Relaxed surfaces of MgIn2O4 (Fd-3m)

Miller indices refer to the conventional cell with roughly a = 8.9 Å. A slab's termination, or an adsorbate's site, needn't be the most stable one. Unless it was free, the lattice is the bulk crystal's, which may come from another functional.

A (100) slab (24 In, 12 Mg and 48 O atoms), relaxed in r2SCAN:
84
Lattice="8.9433 0 0 0 8.9433 0 0 0 27.755" pbc="T T F"
O 2.108 2.093 8.218
O 0.111 4.345 8.205
O 6.571 6.828 8.206
Mg 1.879 8.595 8.184
O 4.32 8.825 8.215
O 8.894 0.077 8.308
O 6.842 1.985 8.338
In 8.934 2.261 8.348
In 2.163 4.352 8.327
O 4.21 4.615 8.33
O 2.304 6.667 8.312
In 4.487 6.708 8.343
In 6.578 8.881 8.325
Mg 7.819 5.591 9.235
Mg 3.514 1.286 9.393
O 2.146 8.863 10.352
O 6.702 0.037 10.501
In 6.716 2.245 10.491
O 8.876 2.153 10.53
O 6.658 4.428 10.511
O 2.267 4.473 10.504
In 4.477 4.488 10.481
In 2.209 6.63 10.521
O 4.383 6.646 10.525
O 0.034 6.748 10.538
In 8.857 8.921 10.514
O 4.567 2.341 10.605
Mg 1.096 3.331 11.662
Mg 5.566 7.803 11.653
In 2.227 0.014 12.681
O 6.646 2.297 12.695
O 4.524 4.424 12.686
In 6.705 4.481 12.706
In 8.924 6.699 12.729
O 2.166 6.784 12.682
O 0.064 8.882 12.675
O 4.385 0.068 12.761
O 2.289 2.163 12.802
In 4.471 2.26 12.769
O 8.882 4.526 12.799
O 6.756 6.651 12.805
Mg 7.818 1.112 13.851
Mg 3.347 5.584 13.851
O 2.289 0.06 14.899
O 4.385 2.156 14.94
O 6.756 4.516 14.896
O 8.882 6.641 14.902
In 4.471 8.907 14.932
In 2.227 2.21 15.02
O 0.064 2.285 15.026
O 2.166 4.383 15.019
In 8.924 4.468 14.972
O 4.524 6.743 15.015
In 6.705 6.687 14.995
O 6.646 8.87 15.006
Mg 5.566 3.364 16.048
Mg 1.096 7.836 16.039
O 4.567 8.827 17.097
O 8.876 0.071 17.171
O 6.702 2.187 17.2
In 8.857 2.246 17.187
O 0.034 4.419 17.163
In 2.209 4.537 17.18
O 4.383 4.521 17.176
O 2.267 6.694 17.197
In 4.477 6.679 17.22
O 6.658 6.739 17.19
In 6.716 8.922 17.21
O 2.146 2.304 17.349
Mg 3.514 0.938 18.308
Mg 7.819 5.577 18.466
O 6.842 0.239 19.363
O 8.894 2.147 19.393
In 6.578 2.286 19.377
O 2.304 4.5 19.389
In 4.487 4.459 19.358
O 4.21 6.552 19.371
In 2.163 6.815 19.374
In 8.934 8.906 19.353
O 2.108 0.13 19.483
O 4.32 2.342 19.486
Mg 1.879 2.572 19.517
O 6.571 4.339 19.495
O 0.111 6.823 19.496

A (100) slab (24 In, 12 Mg and 48 O atoms), relaxed in r2SCAN with the first 28 atoms held:
84
Lattice="6.3239 0 0 0 12.6478 0 0 0 26.6911" pbc="T T F"
O 1.657 4.743 11.642
O 4.667 4.743 11.642
O 1.657 11.067 11.642
O 4.667 11.067 11.642
In 3.162 0 11.696
O 1.657 1.581 11.75
O 4.667 1.581 11.75
In 3.162 3.162 11.696
In 3.162 6.324 11.696
O 1.657 7.905 11.75
O 4.667 7.905 11.75
In 3.162 9.486 11.696
Mg 0 4.743 12.814
Mg 0 11.067 12.814
O 3.162 0.076 13.878
In 1.581 1.581 13.932
In 4.743 1.581 13.932
O 3.162 3.086 13.878
O 3.162 6.4 13.878
In 1.581 7.905 13.932
In 4.743 7.905 13.932
O 3.162 9.409 13.878
O 0 0.076 13.986
O 0 3.086 13.986
O 0 6.4 13.986
O 0 9.409 13.986
Mg 3.162 4.743 15.049
Mg 3.162 11.067 15.049
O 1.437 1.581 7.217
O 4.887 1.581 7.217
O 1.437 7.905 7.217
O 4.887 7.905 7.217
In 0 0.062 7.273
In 0 3.1 7.273
O 1.351 4.743 7.277
O 4.972 4.743 7.277
In 0 6.386 7.273
In 0 9.424 7.273
O 1.351 11.067 7.277
O 4.972 11.067 7.277
Mg 3.162 1.581 8.217
Mg 3.162 7.905 8.217
In 1.585 4.743 9.404
In 4.739 4.743 9.404
In 1.585 11.067 9.404
In 4.739 11.067 9.404
O 3.162 3.231 9.537
O 0 3.253 9.492
O 0 6.233 9.492
O 3.162 6.254 9.537
O 0 9.577 9.492
O 3.162 9.555 9.537
O 0 12.557 9.492
O 3.162 12.578 9.537
Mg 0 1.581 10.52
Mg 0 7.905 10.52
O 1.37 1.581 16.14
In 6.27 3.211 16.119
In 0.054 6.275 16.119
O 4.953 7.905 16.14
In 0.054 9.535 16.119
In 6.27 12.599 16.119
O 1.523 4.691 16.243
O 4.801 4.795 16.243
O 4.801 11.015 16.243
O 1.523 11.119 16.243
O 4.811 1.581 16.432
O 1.513 7.905 16.432
Mg 2.923 1.581 17.285
Mg 3.401 7.905 17.285
O 6.242 3.315 18.419
In 1.667 4.611 18.402
In 4.657 4.875 18.402
O 0.082 6.171 18.419
O 0.082 9.639 18.419
In 4.657 10.934 18.402
In 1.667 11.199 18.402
O 6.242 12.495 18.419
Mg 5.27 1.581 18.523
O 3.296 3.187 18.497
O 3.028 6.299 18.497
Mg 1.054 7.905 18.523
O 3.028 9.511 18.497
O 3.296 12.623 18.497

A (310) slab (32 In, 16 Mg and 64 O atoms), relaxed in r2SCAN with the first 42 atoms held:
112
Lattice="8.9433 0 0 0 14.1407 0 0 0 25.048" pbc="T T F"
Mg 5.59 2.828 10.739
O 8.889 6.329 10.671
In 6.708 6.363 10.739
Mg 7.825 9.898 10.739
O 4.526 13.399 10.671
In 6.708 13.434 10.739
O 4.526 6.397 10.808
O 8.889 13.468 10.808
In 0 1.414 11.446
O 2.182 1.482 11.412
In 4.472 8.484 11.446
O 2.29 8.553 11.412
O 6.762 1.346 11.481
O 6.653 8.416 11.481
O 0.054 3.501 12.085
O 4.418 10.571 12.085
Mg 3.354 0 12.153
In 2.236 3.535 12.153
O 4.418 3.569 12.222
Mg 1.118 7.07 12.153
O 0.054 10.64 12.222
In 2.236 10.606 12.153
O 6.653 5.725 12.826
O 6.762 12.795 12.826
O 2.29 5.588 12.895
In 4.472 5.656 12.86
In 0 12.727 12.86
O 2.182 12.658 12.895
O 8.889 0.673 13.499
O 4.526 7.743 13.499
O 4.526 0.741 13.636
In 6.708 0.707 13.567
Mg 7.825 4.242 13.567
In 6.708 7.777 13.567
O 8.889 7.812 13.636
Mg 5.59 11.313 13.567
O 2.29 2.896 14.24
O 2.182 9.967 14.24
In 4.472 2.828 14.274
O 6.653 2.76 14.309
O 6.762 9.83 14.309
In 0 9.898 14.274
O 2.583 2.454 7.126
O 6.481 2.987 7.149
O 1.888 9.524 7.126
O 6.934 10.057 7.149
In 4.428 3.089 7.322
In 0.044 10.159 7.322
In 6.654 4.981 7.939
O 4.602 5.074 7.893
In 6.761 12.051 7.939
O 8.813 12.145 7.893
O 8.715 5.115 8.01
O 4.7 12.185 8.01
Mg 7.484 1.685 8.169
Mg 5.931 8.756 8.169
O 6.595 0.016 8.626
O 6.82 7.087 8.626
In 4.356 0.01 8.671
In 0.116 7.081 8.671
O 2.314 -0.001 8.819
O 2.158 7.069 8.819
In 2.176 2.051 9.131
In 2.296 9.122 9.131
O 4.486 2.063 9.281
Mg 3.339 5.643 9.289
O 8.929 9.134 9.281
Mg 1.132 12.714 9.289
O 8.935 2.18 9.393
O 4.48 9.25 9.393
In 0.03 4.272 9.973
In 4.442 11.342 9.973
O 2.186 4.105 10.058
O 6.762 4.306 10.059
O 2.286 11.176 10.058
O 6.653 11.376 10.059
In 2.154 4.957 14.899
In 2.318 12.028 14.899
Mg 1.078 1.472 14.976
Mg 3.394 8.542 14.976
O 4.394 4.837 15.11
O 0.01 5.056 15.059
O 0.078 11.907 15.11
O 4.461 12.127 15.059
O 2.243 7.05 15.706
O 2.229 14.121 15.706
In 4.42 0.071 15.769
O 6.599 0.15 15.765
In 0.052 7.141 15.769
O 6.816 7.221 15.765
O 4.664 2.135 16.404
In 6.843 2.206 16.354
O 8.751 9.206 16.404
In 6.572 9.276 16.354
O 8.911 2.19 16.512
Mg 5.768 5.733 16.458
O 4.504 9.26 16.512
Mg 7.647 12.803 16.458
O 2.138 4.217 16.992
O 2.334 11.287 16.992
Mg 4.035 3.821 17.136
O 6.81 4.164 17.149
In 8.931 4.235 17.063
Mg 0.437 10.891 17.136
O 6.605 11.234 17.149
In 4.484 11.305 17.063
In 2.486 6.259 17.664
In 1.986 13.329 17.664
O 0.422 6.259 17.769
O 4.049 13.329 17.769
O 4.381 5.65 17.89
O 0.09 12.721 17.89

A (311) slab (16 In, 8 Mg and 32 O atoms), relaxed in r2SCAN with the first 22 atoms held:
56
Lattice="6.3239 0 0 -3.162 10.487 0 0 0 25.1261" pbc="T T F"
In 0 2.86 10.59
In 3.162 2.86 10.59
In 1.581 8.104 10.59
Mg -1.581 6.197 10.927
O 1.581 4.244 11.182
O 4.743 4.198 11.28
O 0.076 9.511 11.312
O 3.086 9.511 11.312
In 4.743 0.477 11.938
O -0.076 1.93 12.563
O 3.238 1.93 12.563
O 1.581 7.242 12.596
O -1.581 7.196 12.693
Mg 1.581 5.244 12.949
In 4.743 3.337 13.286
In 0 8.58 13.286
In 3.162 8.58 13.286
Mg 1.581 1.43 13.623
O 1.581 9.964 13.879
O -0.076 4.744 14.009
O 3.238 4.744 14.009
O -1.581 9.918 13.976
O 3.154 1.224 7.049
O -1.565 6.365 7.247
O 1.616 6.462 7.406
In 1.775 2.353 7.851
Mg 4.812 4.552 7.872
In -0.047 7.638 7.927
In 3.249 7.674 7.952
Mg 4.158 0.381 8.436
O 0.2 3.664 8.415
O -1.545 9.017 8.492
O 1.565 9.016 8.531
O 3.131 3.866 8.614
In 1.622 5.287 9.228
O 1.591 1.507 9.826
O 0.072 6.644 9.871
O 3.105 6.718 9.899
O 4.728 1.496 9.961
Mg -1.62 9.966 10.276
In -1.54 6.135 14.697
O 3.287 7.643 15.245
O 4.676 2.456 15.329
O -0.1 7.703 15.296
O 1.573 2.408 15.36
Mg 4.659 0.47 15.771
In 3.045 3.846 15.945
Mg 1.598 6.976 15.995
In -1.61 9.113 15.987
In -0.04 3.801 16.297
O 4.647 5.082 16.517
O 1.551 5.177 16.489
O 3.154 10.3 16.646
O -0.209 10.475 16.762
In 1.394 1.265 17.234
O 0.451 2.779 18.036

A (210) slab (24 In, 12 Mg and 48 O atoms), relaxed in r2SCAN with the first 34 atoms held:
84
Lattice="8.9433 0 0 -4.4717 9.999 0 0 0 26.4354" pbc="T T F"
O -0.054 5.975 11.121
O 6.762 0.927 11.218
In 0 1 11.194
O 2.182 1.072 11.17
In -2.236 5.999 11.194
O 4.526 6.024 11.266
Mg -1.118 9.499 11.694
O 0.054 2.976 12.121
In 2.236 3 12.194
O -2.29 7.927 12.218
In 4.472 7.999 12.194
O 2.29 8.072 12.169
O 4.418 3.024 12.266
Mg 1.118 6.499 12.694
O 4.418 9.975 13.121
In 6.708 0 13.194
O 2.29 4.927 13.218
In 4.472 4.999 13.194
O 6.653 5.072 13.169
O 4.526 0.024 13.266
Mg -1.118 3.5 13.693
O 4.526 6.975 14.121
O 6.653 1.927 14.218
In 4.472 2 14.193
O 2.29 2.072 14.169
In -2.236 6.999 14.193
O -0.054 7.023 14.266
Mg 1.118 0.5 14.693
O 4.418 3.975 15.121
In 2.236 4 15.193
O -2.182 8.927 15.217
In 0 8.999 15.193
O 2.182 9.072 15.169
O 0.054 4.024 15.266
O 2.557 2.665 7.046
O 6.422 3.187 7.139
In 4.375 3.334 7.349
Mg 7.405 1.774 8.019
O 6.47 0.09 8.226
In 6.655 5.014 8.225
O 4.595 5.215 8.176
O -0.218 5.09 8.307
O -2.026 9.989 8.265
In 4.452 0.19 8.451
In 2.15 2.033 8.984
Mg -3.054 8.607 9.055
O -0.007 2.015 9.231
O 4.419 2.122 9.223
In 0.133 6.922 9.248
O -2.079 6.969 9.205
O 2.177 7.069 9.237
Mg 3.327 5.539 9.669
O 0.058 8.914 10.137
In 2.278 8.963 10.094
O 2.152 3.903 10.171
In 0.001 4.009 10.184
O 6.76 4.054 10.202
O 4.437 9.037 10.259
Mg 5.593 2.533 10.776
Mg 3.386 7.542 15.72
In 6.805 1.019 16.133
O 4.571 0.91 16.207
O 2.253 5.964 16.171
O -2.142 6.093 16.239
O -0.008 1.096 16.256
In 0.06 6.014 16.264
Mg 5.576 4.529 16.728
O 2.177 3.019 17.153
O 6.764 2.971 17.186
In -2.375 8.028 17.166
O -0.187 8.006 17.17
In 0.014 3.066 17.317
O 4.507 8.082 17.272
Mg 3.236 1.506 17.73
In 0.04 0.003 18.138
O 0.486 5.008 18.133
In 2.566 4.959 18.082
O 2.349 9.975 18.065
O -2.316 9.872 18.207
O 4.491 4.734 18.323
Mg 0.487 9.466 18.261
In 6.452 1.93 19.015
O -0.418 1.887 19.127
O 4.589 1.198 19.154
